Relaxed structures from a DFT study of the gas-phase oxygen transfer Co(CO)2(NO) + N2O → CoO(CO)2(NO) + N2

They can include metastable forms and fragments. Learned potentials proposed many of the starting structures.

A free molecule (2 C, 1 Co, 1 N and 4 O atoms, triplet), relaxed in ωB97X-D3(BJ):
8
pbc="F F F"
Co 0.275 -0.168 0.213
C 0.505 0.146 -1.724
O 0.772 0.222 -2.818
C -1.625 -0.687 0.373
O -2.652 -1.117 0.554
N 0.673 1.223 1.166
O 1.054 2.05 1.881
O 0.998 -1.669 0.355

The reactants' complex (2 C, 1 Co, 3 N and 4 O atoms, singlet), relaxed in ωB97X-D3(BJ):
10
pbc="F F F"
Co -0.076 0.553 -0.1
C 0.809 0.55 -1.726
O 1.341 0.647 -2.727
C -1.856 0.391 -0.577
O -2.954 0.393 -0.875
N 0.334 1.771 1.02
O 0.588 2.663 1.734
N 0.327 -1.347 0.574
N 0.6 -2.304 1.076
O 0.887 -3.316 1.602
